Relaxed structures: Al0.6875Ga0.3125P0.625Sb0.375/AlAs on GaAs(110)

Each layer is strained to the substrate's lattice, and an alloy is one quasirandom cell.

Bulk Al0.6875Ga0.3125P0.625Sb0.375, strained in its (110) plane (11 Al, 5 Ga, 10 P and 6 Sb atoms), relaxed in r2SCAN+rVV10:
32
Lattice="7.9917 0 0 0 11.302 0 0 0 8.1376" pbc="T T T"
Sb 5.996 4.318 0.936
Al 0.182 11.264 0.85
Al 3.818 11.263 0.853
Sb 1.995 4.306 0.982
Ga 0.007 5.935 0.997
Ga 3.987 5.928 0.993
P 1.998 9.777 0.969
Sb 5.998 9.821 0.986
Al 5.999 2.844 3.038
Sb 0.063 1.311 3.084
Sb 3.937 1.315 3.086
P 0.041 7.14 3.106
P 3.95 7.141 3.096
Al 1.995 8.529 3.062
Al 1.998 3.015 3.247
Al 5.993 8.401 3.216
Sb 5.992 4.306 5.148
Ga 0.136 5.778 5.123
Al 3.85 5.798 5.113
P 1.998 9.79 5.125
P 5.993 9.803 5.139
P 2.003 4.335 5.169
Al 0.012 11.105 5.219
Al 3.984 11.107 5.22
Ga 1.998 2.765 6.979
Ga 5.993 8.354 6.989
P 0.061 1.324 7.053
P 3.938 1.325 7.055
Al 5.997 2.571 7.103
P 0.039 7.145 7.078
P 3.953 7.142 7.079
Al 1.997 8.48 7.107

A superlattice of the two layers (54 Al, 32 As, 10 Ga, 20 P and 12 Sb atoms), relaxed in r2SCAN:
128
Lattice="7.9917 0 0 0 11.302 0 0 0 32.3289" pbc="T T T"
Al 0.165 11.246 0.912
Al 3.834 11.245 0.916
Sb 5.995 4.354 0.97
P 1.998 9.775 1.017
Sb 1.997 4.334 1.06
Ga 0.007 5.949 1.133
Ga 3.989 5.946 1.125
Sb 5.996 9.804 1.055
Al 5.999 2.824 3.044
Sb 0.074 1.312 3.136
Sb 3.927 1.316 3.139
Al 1.995 8.549 3.135
P 0.041 7.168 3.208
P 3.949 7.17 3.199
Al 1.998 3.026 3.312
Al 5.993 8.417 3.299
P 2.001 4.343 5.237
Sb 5.988 4.294 5.165
Ga 0.126 5.779 5.195
Al 3.852 5.8 5.186
P 1.997 9.81 5.193
P 5.993 9.824 5.215
Al 0.011 11.123 5.284
Al 3.984 11.125 5.286
Ga 1.998 2.777 7.048
P 0.058 1.338 7.119
P 3.939 1.339 7.121
P 0.035 7.149 7.143
P 3.956 7.147 7.145
Ga 5.993 8.37 7.063
Al 5.996 2.586 7.15
Al 1.996 8.483 7.163
Sb 5.996 4.313 9.139
Al 0.18 11.276 9.051
Al 3.817 11.275 9.053
Sb 1.994 4.303 9.199
Ga 0.006 5.933 9.189
Ga 3.987 5.925 9.186
P 1.997 9.791 9.154
Sb 5.996 9.839 9.199
Al 5.997 2.828 11.246
Al 1.994 8.549 11.243
Sb 0.067 1.303 11.299
Sb 3.931 1.305 11.3
P 0.041 7.159 11.277
P 3.947 7.159 11.27
Al 5.992 8.412 11.423
Al 1.997 3.013 11.471
Sb 5.986 4.315 13.34
Ga 0.12 5.79 13.268
Al 3.854 5.81 13.264
P 1.997 9.783 13.32
P 1.999 4.347 13.384
P 5.993 9.792 13.372
Al 0.007 11.111 13.448
Al 3.988 11.111 13.448
Ga 1.997 2.775 15.221
P 0.027 1.355 15.269
P 3.971 1.357 15.268
P 0.021 7.087 15.264
P 3.974 7.089 15.265
Al 1.997 8.424 15.264
Ga 5.996 8.392 15.266
Al 5.997 2.645 15.352
Al 0.015 0.011 17.22
Al 3.982 0.011 17.219
As 1.998 4.216 17.207
As 5.994 4.205 17.244
Al 3.997 5.643 17.158
Al 7.991 5.643 17.158
As 1.998 9.884 17.233
As 5.995 9.895 17.215
As 4 1.41 19.232
As 7.989 1.41 19.233
Al 1.999 2.823 19.228
As 4 7.04 19.193
As 7.989 7.041 19.192
Al 1.999 8.458 19.223
Al 5.994 8.472 19.212
Al 5.994 2.835 19.264
As 1.999 4.237 21.227
Al 0.001 5.653 21.222
Al 3.997 5.653 21.223
As 1.999 9.87 21.231
As 5.995 9.875 21.222
Al 0.002 11.29 21.228
Al 3.995 11.291 21.228
As 5.995 4.239 21.258
As 0.003 1.399 23.234
As 3.995 1.399 23.234
Al 1.999 2.821 23.229
Al 5.995 2.816 23.245
As 0.003 7.058 23.236
As 3.995 7.058 23.236
Al 1.999 8.474 23.246
Al 5.995 8.47 23.229
As 1.999 4.238 25.228
As 5.995 4.241 25.234
Al 3.996 5.654 25.25
As 5.995 9.877 25.232
Al 0.003 11.292 25.239
Al 3.995 11.292 25.24
Al 0.002 5.654 25.25
As 1.999 9.871 25.263
As -0.001 1.415 27.232
As 3.999 1.414 27.233
Al 1.999 2.823 27.224
Al 5.995 2.832 27.229
Al 5.995 8.469 27.237
As 4 7.047 27.277
As 7.99 7.046 27.278
Al 1.999 8.46 27.276
Al 0.008 0 29.229
Al 3.99 0 29.23
As 1.999 4.225 29.229
As 5.995 4.223 29.242
As 5.995 9.904 29.215
Al 0.009 5.637 29.301
Al 3.989 5.637 29.299
As 1.999 9.893 29.27
Al 1.999 2.812 31.212
Al 5.994 2.77 31.204
Al 5.995 8.434 31.167
As 0.025 1.377 31.252
As 3.972 1.377 31.255
As 0.027 7.103 31.279
As 3.971 7.104 31.276
Al 1.999 8.53 31.314
